Relaxed surfaces of CdZn3Ge4N8 (P1)

Miller indices refer to the conventional cell with roughly a = 5.5 Å, b = 6.5 Å, c = 5.2 Å, alpha = 90.0°, beta = 90.0°, gamma = 90.0°. A slab's termination, or an adsorbate's site, needn't be the most stable one. Unless it was free, the lattice is the bulk crystal's, which may come from another functional.

A (010) slab (2 Cd, 8 Ge, 16 N and 6 Zn atoms), relaxed in r2SCAN+rVV10 with the first 15 atoms held:
32
Lattice="5.2353 0 0 0.0125 5.48 0 0 0 25.9963" pbc="T T F"
Ge 5.239 3.156 10.514
Zn 2.63 5.008 10.521
N 1.872 3.094 10.644
N 4.481 2.543 12.082
Cd 0.015 0.445 12.171
Ge 2.638 2.363 12.184
N 2.237 0.54 12.281
N 2.054 3.278 13.715
Zn 0.013 3.187 13.842
Ge 2.648 5.052 13.836
N 4.487 5.049 14.009
N 1.872 0.365 15.337
Ge 0.006 0.406 15.442
Zn 2.622 2.275 15.442
N 4.673 2.175 15.548
N 2.033 3.196 7.206
N 4.474 5.061 7.38
Zn 0.148 3.306 7.473
Ge 2.722 4.765 7.576
N 1.86 0.385 8.795
Ge 5.222 0.414 8.839
Zn 2.628 2.24 8.875
N 4.662 2.174 9.014
N 4.655 4.9 10.306
N 4.668 4.911 16.914
Ge 5.224 3.162 17.055
Zn 2.643 4.996 17.091
N 1.861 3.126 17.157
Ge 2.744 2.077 18.386
N 4.472 2.482 18.584
Cd 0.075 0.425 18.836
N 2.253 0.452 18.86

A (010) slab (2 Cd, 8 Ge, 16 N and 6 Zn atoms), relaxed in r2SCAN+rVV10 with the first 15 atoms held:
32
Lattice="5.2353 0 0 0.0125 5.48 0 0 0 25.9932" pbc="T T F"
N 1.866 0.366 10.446
Ge 5.235 0.406 10.55
Zn 2.617 2.276 10.55
N 4.668 2.175 10.656
N 4.649 4.892 11.977
Ge 5.239 3.156 12.148
Zn 2.63 5.008 12.155
N 1.872 3.094 12.278
N 4.481 2.543 13.715
Cd 0.015 0.445 13.805
Ge 2.638 2.363 13.818
N 2.237 0.54 13.915
N 2.054 3.278 15.349
Zn 0.013 3.187 15.476
Ge 2.648 5.052 15.47
N 4.51 2.569 7.141
Cd 0.05 0.523 7.166
N 2.211 0.532 7.404
Ge 2.859 2.215 7.595
N 2.022 3.298 8.832
Zn 5.237 3.212 8.895
Ge 2.65 5.058 8.935
N 4.495 5.08 9.072
N 4.493 5.064 15.683
N 1.871 0.358 16.977
Zn 2.625 2.229 17.123
Ge 0.01 0.412 17.154
N 4.649 2.171 17.212
Ge 0.218 3.308 18.431
Zn 2.75 4.785 18.502
N 4.669 4.925 18.622
N 1.911 3.082 18.761

A (100) slab (2 Cd, 8 Ge, 16 N and 6 Zn atoms), relaxed in r2SCAN+rVV10 with the first 16 atoms held:
32
Lattice="5.2353 0 0 -0.0056 6.5254 0 0 0 23.7052" pbc="T T F"
N 4.644 1.021 9.907
Zn 2.624 0.842 10.023
N 4.476 3.88 10.064
Ge 2.637 4.053 10.067
Ge 0.007 2.447 10.901
N 1.873 2.552 10.86
Cd 0.016 5.718 10.94
N 2.238 5.608 11.035
N 4.674 2.341 12.67
Zn 2.624 2.447 12.771
Ge 2.639 5.705 12.858
N 4.482 5.808 13.038
N 1.879 0.72 13.589
Ge 0.011 0.85 13.651
Zn 0.014 4.047 13.682
N 2.055 4.174 13.773
N 4.648 2.402 7.155
Zn 2.783 2.476 7.485
N 4.458 5.828 7.54
Ge 2.711 5.785 7.687
N 1.822 0.788 8.053
Ge 5.165 0.954 8.068
Zn 5.201 4.032 8.062
N 2.002 4.203 8.275
N 4.631 1.019 15.419
Zn 2.616 0.806 15.595
N 4.465 3.99 15.62
Ge 2.599 4.176 15.624
Ge 0.14 2.527 16.048
N 1.883 2.566 16.242
N 2.276 5.672 16.568
Cd 0.124 5.772 16.574

A (1-10) slab (3 Cd, 12 Ge, 24 N and 9 Zn atoms), relaxed in r2SCAN+rVV10 with the first 16 atoms held:
48
Lattice="5.2353 0 0 -0.018 8.5208 0 0 0 26.3299" pbc="T T F"
Zn 0.002 1.049 11.387
N 2.043 1.087 11.538
Ge 2.627 2.848 11.822
N 4.469 2.811 12.026
Ge -0.011 6.609 12.425
N 1.855 6.715 12.461
N 4.458 8.244 12.706
Ge 2.619 8.375 12.819
N 1.861 3.557 13.373
Ge -0.007 3.617 13.503
N 4.656 5.39 13.711
Zn 2.606 5.407 13.857
N 2.238 0.422 14.561
Cd 0.016 0.567 14.559
Zn 2.619 2.421 14.917
N 4.638 2.632 14.943
N 1.976 4.661 7.398
Zn 0.06 4.718 7.477
N 4.431 6.434 7.781
Ge 2.681 6.204 7.954
Ge 0.034 1.557 8.182
N 1.821 1.721 8.348
N 4.436 3.205 8.341
Ge 2.596 3.333 8.56
N 1.818 7.156 9.209
Ge 5.183 7.191 9.303
N 4.631 0.415 9.523
Zn 2.604 0.463 9.669
N 2.252 3.943 10.331
Cd 0.001 4.031 10.348
N 4.637 6.136 10.711
Zn 2.618 5.904 10.817
Zn -0.002 6.005 15.659
N 2.04 6.033 15.683
Ge 2.624 7.783 15.993
N 4.468 7.775 16.185
N 1.856 3.177 16.646
Ge 5.226 3.054 16.676
N 4.478 4.696 16.989
Ge 2.62 4.84 17.077
N 1.835 8.503 17.545
Zn 2.715 1.747 17.704
Ge 5.208 0.045 17.769
N 4.63 1.79 17.832
N 2.2 5.421 18.742
Cd 0.055 5.611 18.902
Zn 2.78 7.245 18.886
N 4.613 7.648 19.226

A (110) slab (3 Cd, 12 Ge, 24 N and 9 Zn atoms), relaxed in r2SCAN+rVV10 with the first 16 atoms held:
48
Lattice="5.2353 0 0 0.0069 8.5215 0 0 0 26.2775" pbc="T T F"
Cd 0.022 3.192 11.386
N 2.244 3.169 11.53
Ge 2.642 1.356 11.788
N 4.481 1.221 11.897
N 1.879 6.065 12.433
Ge 0.011 6.205 12.397
Ge 2.645 4.416 12.863
N 4.487 4.61 12.935
N 1.879 0.716 13.361
Ge 0.013 0.662 13.459
N 4.656 7.452 13.616
Zn 2.637 7.39 13.819
N 2.061 3.832 14.549
Zn 0.02 3.676 14.56
N 4.68 1.719 14.882
Zn 2.629 1.865 14.891
Cd 0.046 8.245 7.131
N 2.209 8.216 7.296
N 4.469 6.301 7.653
Ge 2.747 6.612 7.892
Ge 0.046 2.656 8.252
N 1.843 2.543 8.361
Ge 2.604 0.93 8.661
N 4.458 1.054 8.706
N 1.858 5.689 9.152
Ge 5.227 5.67 9.213
N 4.625 3.951 9.385
Zn 2.627 3.854 9.627
N 2.056 0.285 10.349
Zn 0.015 0.145 10.39
N 4.677 6.709 10.655
Zn 2.642 6.888 10.79
Cd 0.022 6.726 15.628
N 2.258 6.729 15.668
Ge 2.658 4.923 15.968
N 4.494 4.726 16.066
N 1.869 1.102 16.615
Ge 5.235 1.255 16.678
Ge 2.626 7.967 17.091
N 4.478 8.166 17.146
N 1.875 4.273 17.553
Zn 2.742 2.506 17.723
Ge 5.221 4.199 17.735
N 4.66 2.462 17.904
Zn 0.114 7.079 18.599
N 1.991 7.348 18.662
Zn 2.779 5.627 18.845
N 4.643 5.344 19.013

A (1-20) slab (4 Cd, 16 Ge, 32 N and 12 Zn atoms), relaxed in r2SCAN+rVV10 with the first 32 atoms held:
64
Lattice="5.2353 0 0 -0.0305 12.7549 0 0 0 24.0766" pbc="T T F"
N 1.854 2.417 9.994
Ge 5.221 2.43 10.137
Ge 5.217 5.611 10.103
Zn 5.212 8.748 10.096
N 2.201 11.821 10.084
Cd -0.021 11.958 10.13
N 1.848 5.699 10.172
N 2.018 8.735 10.252
N 4.649 4.036 10.916
N 4.451 7.063 10.906
Zn 2.612 0.836 11.078
Zn 2.599 4.004 11.059
Ge 2.612 7.149 11.056
Ge 2.602 10.304 11.1
N 4.631 1.026 11.172
N 4.445 10.202 11.28
N 1.836 10.464 12.797
Ge 5.23 0.902 12.906
Zn 5.224 4.04 12.9
N 2.213 7.112 12.887
Cd -0.009 7.25 12.933
Ge 5.203 10.477 12.94
N 1.861 0.99 12.975
N 2.03 4.026 13.056
N 4.463 2.354 13.709
N 4.631 12.083 13.72
Ge 2.624 2.44 13.859
Ge 2.615 5.596 13.903
Zn 2.594 8.882 13.881
Zn 2.581 12.051 13.863
N 4.613 9.073 13.976
N 4.457 5.494 14.083
N 2.24 3.772 7.219
Cd 0.08 3.887 7.205
N 1.896 7.132 7.267
N 2.009 0.719 7.515
N 1.835 10.411 7.452
Zn 0.112 0.735 7.608
Ge 0.21 7.153 7.617
Ge 0.095 10.304 7.564
N 4.402 11.778 7.941
Zn 2.588 5.469 8.116
N 4.585 8.742 8.067
Ge 2.584 2.332 8.242
Zn 2.589 8.702 8.171
Ge 2.559 11.919 8.21
N 4.595 5.72 8.314
N 4.442 2.211 8.463
N 1.809 5.719 15.606
N 2.179 2.383 15.696
Ge 5.159 5.712 15.837
Ge 5.158 8.908 15.766
N 1.802 9.019 15.831
Zn 5.194 12.076 15.814
N 1.956 12.064 15.876
Cd 0.008 2.627 16.018
Zn 2.695 7.296 16.348
Ge 2.889 0.86 16.401
Ge 2.714 10.486 16.354
Zn 2.791 4.177 16.489
N 4.599 7.361 16.464
N 4.443 10.387 16.59
N 4.523 0.754 16.921
N 4.604 4.437 16.963

A (120) slab (4 Cd, 16 Ge, 32 N and 12 Zn atoms), relaxed in r2SCAN+rVV10 with the first 32 atoms held:
64
Lattice="5.2353 0 0 0.0193 12.7558 0 0 0 24.0446" pbc="T T F"
N 1.879 2.99 9.993
Ge 0.013 2.971 10.104
N 2.061 6.322 10.09
Cd 0.034 9.387 10.117
Ge 0.023 12.564 10.08
Zn 0.02 6.179 10.152
N 1.892 12.444 10.16
N 2.256 9.412 10.26
N 4.649 1.388 10.821
Zn 2.63 1.396 11.034
N 4.68 4.437 11.1
Zn 2.629 4.578 11.06
Ge 2.655 7.785 11.101
Ge 2.658 11.028 11.109
N 4.5 11.235 11.113
N 4.494 7.694 11.248
N 1.891 7.698 12.797
Cd 0.027 1.34 12.92
Ge 0.016 4.517 12.883
Ge 0.025 7.68 12.907
N 2.073 11.031 12.893
N 1.885 4.397 12.963
Zn 0.032 10.888 12.955
N 2.249 1.365 13.063
N 4.662 6.096 13.624
Zn 2.642 6.104 13.837
Ge 2.651 2.981 13.912
N 4.493 3.188 13.916
N 4.692 9.146 13.903
Zn 2.642 9.286 13.864
Ge 2.667 12.493 13.904
N 4.506 12.403 14.051
N 1.964 11.035 7.231
N 2.035 1.607 7.276
Cd 0.086 4.601 7.265
N 2.239 4.671 7.443
N 1.889 7.714 7.451
Ge 0.27 11.032 7.518
Zn 0.185 1.427 7.582
Ge 0.15 7.849 7.601
N 4.611 9.451 7.834
Zn 2.646 9.45 8.106
Zn 2.648 12.691 8.069
Ge 2.602 3.013 8.233
N 4.472 6.452 8.249
Ge 2.609 6.231 8.283
N 4.654 12.453 8.281
N 4.467 2.973 8.407
N 1.871 12.421 15.607
N 2.029 3.015 15.712
Ge 5.225 9.293 15.739
Cd 0.048 5.945 15.845
N 1.871 9.133 15.804
Ge 5.22 12.431 15.797
N 2.218 6.048 15.9
Zn 0.036 2.775 16.013
Zn 2.798 1.257 16.423
Ge 2.81 7.692 16.368
Zn 2.772 10.852 16.359
Ge 2.93 4.414 16.484
N 4.681 10.817 16.521
N 4.521 7.866 16.644
N 4.653 1.1 16.718
N 4.547 4.313 17.063

A (320) slab (7 Cd, 28 Ge, 56 N and 21 Zn atoms), relaxed in r2SCAN+rVV10 with the first 59 atoms held:
112
Lattice="5.2353 0 0 0.0081 22.4361 0 0 0 25.613" pbc="T T F"
N 4.68 0.089 10.387
Zn 2.629 0.23 10.423
Zn 0.02 2.071 10.436
Zn 2.637 5.859 10.403
Ge 0.019 7.688 10.385
N 1.886 13.188 10.387
Ge 0.018 13.331 10.378
Cd 0.036 18.933 10.416
N 2.061 2.227 10.454
Ge 2.652 11.487 10.501
N 4.495 16.901 10.549
Ge 2.656 17.053 10.467
N 4.494 11.664 10.608
N 2.257 18.883 10.552
N 4.663 14.329 11.809
N 1.893 16.131 11.893
Cd 0.034 4.868 12.009
N 4.687 8.46 11.98
Zn 2.636 8.602 12.017
Zn 0.026 10.443 12.03
N 2.068 10.598 12.048
Zn 2.644 14.23 11.997
Ge 0.026 16.059 11.979
N 1.893 21.559 11.981
Ge 0.025 21.703 11.971
N 4.494 2.836 12.143
Ge 2.655 2.988 12.061
N 2.256 4.818 12.146
Ge 2.659 19.858 12.095
N 4.501 20.035 12.202
N 4.662 0.264 13.402
N 1.891 2.066 13.486
Zn 2.642 0.165 13.591
Ge 0.025 1.994 13.573
N 1.892 7.494 13.575
Ge 0.023 7.638 13.565
Cd 0.041 13.239 13.603
N 4.694 16.831 13.574
Zn 2.643 16.973 13.61
Zn 0.033 18.814 13.624
N 2.074 18.969 13.642
Ge 2.658 5.793 13.689
N 4.501 11.207 13.736
Ge 2.662 11.359 13.655
N 2.263 13.189 13.74
N 4.5 5.97 13.795
N 4.669 8.635 14.996
N 1.898 10.437 15.08
N 4.692 2.766 15.168
Zn 2.642 2.908 15.204
Zn 0.032 4.749 15.218
N 2.073 4.904 15.235
Zn 2.649 8.536 15.184
Ge 0.032 10.365 15.166
N 1.899 15.865 15.168
Ge 0.03 16.009 15.159
Ge 2.668 19.73 15.248
Cd 0.048 21.61 15.197
Ge 2.664 14.164 15.283
Cd 0.054 2.206 7.088
N 4.469 0.225 7.339
N 2.214 2.171 7.322
Ge 2.63 17.061 7.305
N 1.872 18.784 7.288
N 4.455 17.202 7.41
Ge 0.116 18.715 7.487
Ge 2.736 0.463 7.576
N 4.627 20.022 8.536
Cd 0.024 10.743 8.748
N 1.867 21.769 8.672
N 1.882 4.796 8.848
N 4.699 14.02 8.783
Zn 0.024 15.888 8.779
Zn 2.644 19.845 8.788
Ge 5.233 21.74 8.751
Ge 2.608 3.12 8.885
N 4.471 3.25 8.896
N 2.203 10.535 8.933
N 2.043 16.214 8.89
Ge 0.124 4.815 9.025
N 4.511 8.628 8.978
Zn 2.83 14.34 9.063
Ge 2.771 8.868 9.189
N 4.619 5.969 10.16
N 1.879 7.698 10.261
N 4.512 19.562 15.301
N 2.278 21.577 15.276
N 4.511 14.335 15.392
Zn 2.773 17.033 16.509
Zn 2.848 11.506 16.597
Zn 0.141 12.958 16.607
N 4.691 16.954 16.62
N 1.883 1.795 16.742
N 4.709 11.124 16.724
N 2.027 13.221 16.709
N 1.892 18.8 16.674
Ge 0.02 1.891 16.803
Ge 5.235 18.686 16.822
Ge 2.628 0.065 16.913
Ge 2.604 5.859 16.853
N 2.255 7.609 16.883
Cd 0.085 7.764 16.945
N 4.484 0.256 17
N 4.476 5.663 16.956
Ge 0.125 4.539 18.026
Zn 2.735 3.006 18.065
N 4.654 2.911 18.232
N 1.872 4.743 18.176
Zn 2.795 19.891 18.201
Zn 0.149 21.322 18.215
N 4.656 19.557 18.303
N 2.017 21.628 18.356

A (1-10) slab (6 Cd, 24 Ge, 48 N and 18 Zn atoms), relaxed in r2SCAN+rVV10 with the first 40 atoms held:
96
Lattice="5.2353 0 0 -0.0361 17.0417 0 0 0 27.3545" pbc="T T F"
N 2.226 3.946 11.389
Cd 0.004 4.091 11.387
N 2.208 12.467 11.389
Cd -0.014 12.612 11.387
Zn 2.606 5.945 11.745
Zn 2.588 14.465 11.745
N 4.626 6.156 11.771
N 4.608 14.677 11.771
Zn 0.002 1.049 12.411
Zn -0.016 9.57 12.411
N 2.043 1.087 12.563
N 2.025 9.608 12.563
Ge 2.627 2.848 12.847
Ge 2.609 11.369 12.847
N 4.469 2.811 13.05
N 4.451 11.332 13.05
Ge -0.011 6.609 13.45
Ge -0.029 15.13 13.45
N 1.855 6.715 13.486
N 1.837 15.236 13.486
N 4.458 8.244 13.73
N 4.44 16.765 13.73
Ge 2.619 8.375 13.844
Ge 2.601 16.896 13.844
N 1.861 3.557 14.397
N 1.843 12.078 14.397
Ge -0.007 3.617 14.528
Ge -0.025 12.138 14.528
N 4.656 5.39 14.736
N 4.638 13.911 14.736
Zn 2.606 5.407 14.881
Zn 2.587 13.927 14.881
N 2.238 0.422 15.585
Cd 0.016 0.567 15.583
N 2.22 8.943 15.585
Cd -0.002 9.088 15.583
Zn 2.619 2.421 15.942
Zn 2.601 10.942 15.942
N 4.638 2.632 15.968
N 4.62 11.153 15.968
Cd 0.063 16.273 7.04
N 2.188 15.974 7.147
N 4.596 1.206 7.452
Zn 2.763 0.709 7.686
N 1.961 4.647 8.445
N 1.973 13.196 8.425
Zn 0.039 4.646 8.473
Zn 0.078 13.296 8.5
Ge 2.554 14.966 8.592
N 4.434 6.42 8.806
N 4.41 14.941 8.84
Ge 2.681 6.18 8.951
Ge 5.186 1.57 9.097
N 1.826 1.709 9.261
N 1.832 10.266 9.371
N 4.403 11.735 9.362
N 4.44 3.253 9.509
Ge 0.084 10.223 9.505
Ge 2.605 3.307 9.62
Ge 2.56 11.961 9.582
N 1.824 7.163 10.22
Ge 5.192 7.16 10.315
N 1.821 15.612 10.252
Ge 5.192 15.722 10.332
N 4.607 8.913 10.541
N 4.653 0.447 10.553
Zn 2.602 0.401 10.677
Zn 2.587 8.988 10.679
Zn 5.218 5.981 16.661
N 2.01 14.56 16.721
Zn 5.202 14.567 16.66
N 2.004 6.083 16.755
Ge 2.594 16.31 17.025
Ge 2.606 7.832 17.052
N 4.434 16.323 17.222
N 4.442 7.728 17.283
Ge 5.177 3.032 17.726
N 1.824 3.18 17.748
N 1.829 11.713 17.667
Ge 5.206 11.678 17.676
Ge 2.726 4.731 17.75
N 4.463 4.725 17.999
N 4.443 13.263 18.018
Ge 2.583 13.408 18.14
N 1.832 8.582 18.542
Ge 0.073 8.794 18.454
N 1.788 17.009 18.581
Ge 5.182 0.018 18.838
Zn 2.717 1.662 18.789
Zn 2.675 10.362 18.776
N 4.618 1.802 18.891
N 4.595 10.357 18.892
N 2.188 13.859 19.83
Cd 0.075 14.217 19.972
Zn 2.773 15.701 19.966
N 4.571 16.217 20.315
